Relaxed structures from a DFT study of these cases:
- Ta in place of one Si atom in the top plane of the Si-terminated tetragonal WSi2(112) surface
- Ta in place of one Si atom 0.5 Å below the Si-terminated tetragonal WSi2(112) surface
- Ta in place of one Si atom 2.5 Å below the Si-terminated tetragonal WSi2(112) surface
- Ta in place of one Si atom 4.4 Å below the Si-terminated tetragonal WSi2(112) surface

They can include metastable forms, forms that only their symmetry keeps from distorting, and reference structures, such as a clean host or a free molecule. Many lattices were held, and may come from another functional. Learned potentials proposed many of the starting structures, and made any amorphous part.

A slab (47 Si, 1 Ta and 20 W atoms), relaxed in rev-vdW-DF2 with the first 20 atoms held:
68
Lattice="9.1245 0 0 -4.5622 9.0855 0 0 0 24" pbc="T T F"
Si 2.281 3.577 5.5
Si 6.843 3.577 5.5
Si -2.281 8.12 5.5
Si 2.281 8.12 5.5
Si 0 2.423 6.17
Si 4.562 2.423 6.17
Si 0 6.966 6.17
Si 4.562 6.966 6.17
W 2.281 1.302 6.821
W 6.843 1.302 6.821
W -2.281 5.844 6.821
W 2.281 5.844 6.821
Si 0 0.18 7.473
Si 4.562 0.18 7.473
Si 0 4.723 7.473
Si 4.562 4.723 7.473
Si 2.281 3.569 8.143
Si 6.843 3.569 8.143
Si -2.281 8.111 8.143
Si 2.281 8.111 8.143
W 0 2.44 8.818
W 4.562 2.44 8.819
W -0.001 6.98 8.816
W 4.563 6.981 8.816
Si 2.281 1.304 9.421
Si 6.843 1.296 9.413
Si -2.282 5.845 9.412
Si 2.281 5.845 9.42
Si 0.001 0.154 10.111
Si 4.563 0.154 10.11
Si 0.003 4.699 10.114
Si 4.561 4.698 10.115
W 2.282 3.575 10.769
W 6.844 3.568 10.763
W -2.28 8.111 10.768
W 2.281 8.105 10.765
Si 0.001 2.448 11.462
Si 4.562 2.448 11.463
Si 0 6.989 11.46
Si 4.562 6.988 11.46
Si 2.282 1.303 12.101
Si 6.844 1.293 12.082
Si -2.279 5.833 12.065
Si 2.282 5.829 12.107
W 0.008 0.166 12.733
W 4.555 0.166 12.733
W 0.006 4.7 12.764
W 4.56 4.7 12.765
Si 6.845 3.551 13.323
Si 2.283 8.086 13.35
Si 2.282 3.544 13.36
Si -2.281 8.119 13.363
Si -0.001 6.989 14.202
Si 4.56 6.991 14.203
Si -0.006 2.485 14.296
Si 4.573 2.486 14.304
W 6.845 1.246 14.624
W -2.279 5.802 14.607
W 2.284 1.275 14.664
W 2.283 5.772 14.686
Si -0.014 0.162 15.342
Si 4.556 0.16 15.34
Si -0.009 4.767 15.486
Si 4.573 4.768 15.487
Si 2.279 3.469 15.874
Si -2.348 8.031 15.899
Si 2.217 8.028 15.873
Ta 6.842 3.518 15.959

A slab (47 Si, 1 Ta and 20 W atoms), relaxed in rev-vdW-DF2 with the first 20 atoms held:
68
Lattice="9.1245 0 0 -4.5622 9.0855 0 0 0 24" pbc="T T F"
Si 2.281 3.577 5.5
Si 6.843 3.577 5.5
Si -2.281 8.12 5.5
Si 2.281 8.12 5.5
Si 0 2.423 6.17
Si 4.562 2.423 6.17
Si 0 6.966 6.17
Si 4.562 6.966 6.17
W 2.281 1.302 6.821
W 6.843 1.302 6.821
W -2.281 5.844 6.821
W 2.281 5.844 6.821
Si 0 0.18 7.473
Si 4.562 0.18 7.473
Si 0 4.723 7.473
Si 4.562 4.723 7.473
Si 2.281 3.569 8.143
Si 6.843 3.569 8.143
Si -2.281 8.111 8.143
Si 2.281 8.111 8.143
W 0 2.44 8.822
W 4.562 2.437 8.822
W 0.001 6.98 8.823
W 4.562 6.98 8.807
Si 2.28 1.304 9.423
Si 6.843 1.304 9.423
Si -2.281 5.845 9.417
Si 2.28 5.844 9.417
Si 4.563 0.147 10.107
Si 0.001 0.154 10.095
Si 0.001 4.697 10.114
Si 4.563 4.695 10.106
W 2.291 3.573 10.778
W 6.835 3.573 10.776
W -2.281 8.117 10.776
W 2.281 8.117 10.777
Si 4.562 6.99 11.412
Si 4.562 2.426 11.453
Si 0 2.452 11.469
Si 0 6.988 11.455
Si 2.276 1.303 12.099
Si 6.847 1.304 12.093
Si -2.27 5.839 12.098
Si 2.273 5.84 12.099
W 0.001 0.158 12.717
W 0.002 4.703 12.737
W 4.562 4.695 12.721
W 4.564 0.146 12.774
Si 2.254 3.561 13.383
Si 6.869 3.562 13.381
Si -2.281 8.113 13.402
Si 2.279 8.112 13.402
Si 4.574 6.828 13.985
Si 4.554 2.461 14.234
Si 0.004 6.985 14.166
Si -0.001 2.451 14.418
W 2.282 1.281 14.668
W 6.832 1.292 14.659
W -2.27 5.839 14.687
W 2.282 5.845 14.691
Si 4.556 0.208 15.391
Si 0.001 4.735 15.366
Si 4.557 4.692 15.357
Ta 4.505 8.91 15.364
Si 2.302 3.511 15.945
Si 6.754 3.508 15.946
Si -2.127 8.089 16.001
Si 2.055 8.088 16.036

A slab (47 Si, 1 Ta and 20 W atoms), relaxed in rev-vdW-DF2 with the first 20 atoms held:
68
Lattice="9.1245 0 0 -4.5622 9.0855 0 0 0 24" pbc="T T F"
Si 2.281 3.577 5.5
Si 6.843 3.577 5.5
Si -2.281 8.12 5.5
Si 2.281 8.12 5.5
Si 0 2.423 6.17
Si 4.562 2.423 6.17
Si 0 6.966 6.17
Si 4.562 6.966 6.17
W 2.281 1.302 6.821
W 6.843 1.302 6.821
W -2.281 5.844 6.821
W 2.281 5.844 6.821
Si 0 0.18 7.473
Si 4.562 0.18 7.473
Si 0 4.723 7.473
Si 4.562 4.723 7.473
Si 2.281 3.569 8.143
Si 6.843 3.569 8.143
Si -2.281 8.111 8.143
Si 2.281 8.111 8.143
W -0.001 2.436 8.807
W 4.562 2.44 8.809
W 0 6.98 8.813
W 4.562 6.983 8.817
Si 2.28 1.3 9.416
Si 6.843 1.299 9.417
Si -2.284 5.844 9.423
Si 2.282 5.844 9.423
Si 0.003 0.153 10.125
Si 4.564 0.153 10.104
Si 0.002 4.702 10.114
Si 4.564 4.702 10.108
W 2.274 3.572 10.756
W 6.851 3.572 10.757
W -2.283 8.114 10.76
W 2.286 8.113 10.761
Si 0.001 2.439 11.447
Si 4.564 2.441 11.468
Si 0.001 6.986 11.471
Si 4.564 6.997 11.506
Si 2.295 1.288 12.071
Si 6.835 1.286 12.073
Si -2.301 5.847 12.117
Si 2.304 5.846 12.116
W 4.566 0.152 12.709
W 0.001 4.696 12.745
W 4.564 4.662 12.712
W 0.004 0.181 12.763
Si 2.283 3.553 13.342
Si 6.861 3.554 13.344
Si -2.287 8.098 13.377
Si 2.291 8.097 13.382
Si -0.002 2.429 14.114
Si 4.549 2.443 14.245
Si 0.008 7.008 14.25
Si 4.565 7.299 14.526
W 2.292 1.268 14.633
W 6.851 1.263 14.635
W -2.288 5.829 14.66
W 2.29 5.822 14.658
Si 4.567 0.152 15.342
Si 4.534 4.814 15.303
Si -0.032 4.778 15.359
Si 2.143 3.493 15.826
Si 6.563 3.477 15.818
Si -2.534 8.041 15.927
Si 2.559 8.027 15.947
Ta -0.002 0.533 15.959

A slab (47 Si, 1 Ta and 20 W atoms), relaxed in rev-vdW-DF2 with the first 20 atoms held:
68
Lattice="9.1245 0 0 -4.5622 9.0855 0 0 0 24" pbc="T T F"
Si 2.281 3.577 5.5
Si 6.843 3.577 5.5
Si -2.281 8.12 5.5
Si 2.281 8.12 5.5
Si 0 2.423 6.17
Si 4.562 2.423 6.17
Si 0 6.966 6.17
Si 4.562 6.966 6.17
W 2.281 1.302 6.821
W 6.843 1.302 6.821
W -2.281 5.844 6.821
W 2.281 5.844 6.821
Si 0 0.18 7.473
Si 4.562 0.18 7.473
Si 0 4.723 7.473
Si 4.562 4.723 7.473
Si 2.281 3.569 8.143
Si 6.843 3.569 8.143
Si -2.281 8.111 8.143
Si 2.281 8.111 8.143
W 0 2.438 8.826
W 4.56 2.438 8.824
W 0.001 6.985 8.812
W 4.563 6.985 8.816
Si 2.28 1.302 9.427
Si 6.843 1.294 9.418
Si -2.281 5.848 9.417
Si 2.282 5.841 9.416
Si 0.005 0.156 10.11
Si 4.559 0.155 10.108
Si 0.01 4.705 10.101
Si 4.561 4.702 10.108
W 6.845 3.57 10.733
W 2.282 3.569 10.775
W -2.283 8.104 10.769
W 2.284 8.114 10.769
Si -0.014 2.448 11.49
Si 4.581 2.442 11.489
Si 0.003 6.996 11.46
Si 4.565 6.991 11.466
Si 6.837 1.223 12.098
Si 2.285 1.291 12.107
Si -2.277 5.84 12.099
Si 2.294 5.838 12.102
W 0.016 0.141 12.747
W 4.55 0.136 12.74
W 0.042 4.741 12.713
W 4.551 4.713 12.732
Si 2.296 3.542 13.371
Si -2.281 8.094 13.372
Si 2.279 8.073 13.374
Ta 6.905 3.506 13.458
Si 4.55 6.995 14.238
Si 4.544 2.447 14.328
Si 0.009 6.997 14.255
Si 0.024 2.392 14.36
W 6.837 1.181 14.74
W 2.291 1.267 14.67
W 2.287 5.782 14.677
W -2.283 5.854 14.704
Si 0.005 0.123 15.39
Si 4.532 0.141 15.369
Si -0.105 4.717 15.384
Si 4.538 4.742 15.403
Si 1.958 3.481 15.896
Si -2.339 8.033 15.934
Si 2.206 7.981 15.908
Si 6.438 3.459 16.144

A slab (47 Si, 1 Ta and 20 W atoms), relaxed in rev-vdW-DF2 with the first 20 atoms held:
68
Lattice="9.1245 0 0 -4.5622 9.0855 0 0 0 24" pbc="T T F"
Si 2.281 3.577 5.5
Si 6.843 3.577 5.5
Si -2.281 8.12 5.5
Si 2.281 8.12 5.5
Si 0 2.423 6.17
Si 4.562 2.423 6.17
Si 0 6.966 6.17
Si 4.562 6.966 6.17
W 2.281 1.302 6.821
W 6.843 1.302 6.821
W -2.281 5.844 6.821
W 2.281 5.844 6.821
Si 0 0.18 7.473
Si 4.562 0.18 7.473
Si 0 4.723 7.473
Si 4.562 4.723 7.473
Si 2.281 3.569 8.143
Si 6.843 3.569 8.143
Si -2.281 8.111 8.143
Si 2.281 8.111 8.143
W 0.002 2.438 8.824
W 4.562 2.438 8.826
W -0.001 6.984 8.815
W 4.561 6.985 8.812
Si 2.281 1.302 9.427
Si 6.843 1.293 9.418
Si -2.283 5.848 9.417
Si 2.28 5.842 9.416
Si 0.006 0.155 10.108
Si 4.559 0.156 10.111
Si 0.005 4.702 10.108
Si 4.555 4.705 10.1
W 6.844 3.569 10.732
W 2.284 3.568 10.774
W -2.278 8.103 10.768
W 2.28 8.113 10.769
Si -0.018 2.441 11.489
Si 4.577 2.448 11.493
Si -0.004 6.99 11.467
Si 4.56 6.996 11.461
Si 6.854 1.219 12.098
Si 2.283 1.29 12.107
Si -2.281 5.838 12.099
Si 2.271 5.837 12.102
W 0.017 0.136 12.743
W 4.55 0.14 12.747
W 0.014 4.709 12.73
W 4.524 4.743 12.713
Si 2.272 3.541 13.37
Si -2.277 8.09 13.371
Si 2.289 8.071 13.376
Ta 6.779 3.499 13.454
Si 0.015 6.991 14.234
Si 0.027 2.446 14.324
Si 4.556 6.995 14.259
Si 4.545 2.389 14.374
W 6.856 1.178 14.742
W 2.28 1.265 14.67
W -2.27 5.848 14.703
W 2.284 5.781 14.676
Si 0.025 0.142 15.375
Si 4.549 0.113 15.387
Si 0.038 4.736 15.4
Si 4.672 4.714 15.384
Si 2.6 3.479 15.899
Si -2.298 8.029 15.931
Si 2.267 7.982 15.912
Si 7.262 3.454 16.139

A slab (47 Si, 1 Ta and 20 W atoms), relaxed in rev-vdW-DF2 with the first 20 atoms held:
68
Lattice="9.1245 0 0 -4.5622 9.0855 0 0 0 24" pbc="T T F"
Si 2.281 3.577 5.5
Si 6.843 3.577 5.5
Si -2.281 8.12 5.5
Si 2.281 8.12 5.5
Si 0 2.423 6.17
Si 4.562 2.423 6.17
Si 0 6.966 6.17
Si 4.562 6.966 6.17
W 2.281 1.302 6.821
W 6.843 1.302 6.821
W -2.281 5.844 6.821
W 2.281 5.844 6.821
Si 0 0.18 7.473
Si 4.562 0.18 7.473
Si 0 4.723 7.473
Si 4.562 4.723 7.473
Si 2.281 3.569 8.143
Si 6.843 3.569 8.143
Si -2.281 8.111 8.143
Si 2.281 8.111 8.143
W 0 2.437 8.816
W 4.562 2.439 8.828
W -0.001 6.986 8.805
W 4.563 6.968 8.816
Si 2.302 1.304 9.417
Si 6.823 1.304 9.418
Si -2.286 5.838 9.412
Si 2.286 5.838 9.411
Si 0.002 0.158 10.084
Si 0.001 4.693 10.096
Si 4.563 4.663 10.138
Si 4.564 0.212 10.15
W -2.282 8.1 10.747
W 2.284 8.1 10.747
W 2.274 3.582 10.767
W 6.851 3.58 10.768
Si 0.003 6.951 11.403
Si 4.563 7.03 11.426
Si -0.001 2.441 11.453
Ta 4.563 2.525 11.994
Si 2.246 1.242 12.066
Si 6.88 1.24 12.066
Si -2.255 5.866 12.095
Si 2.26 5.868 12.096
W 4.565 0.016 12.738
W 0.001 0.176 12.736
W 0.002 4.691 12.723
W 4.565 4.928 12.816
Si 2.317 3.572 13.365
Si 6.808 3.571 13.368
Si -2.284 8.084 13.36
Si 2.289 8.085 13.363
Si 0.001 2.476 14.212
Si -0.002 6.961 14.243
Si 4.558 7.085 14.289
W 2.3 1.281 14.647
W 6.829 1.28 14.648
Si 4.565 2.506 14.746
W -2.291 5.803 14.677
W 2.297 5.804 14.678
Si -0.001 4.715 15.336
Si 4.546 0.109 15.353
Si -0.01 0.23 15.373
Si 4.563 4.796 15.437
Si 2.171 3.478 15.924
Si 6.924 3.478 15.931
Si -2.395 8.03 15.885
Si 2.213 8.032 15.892
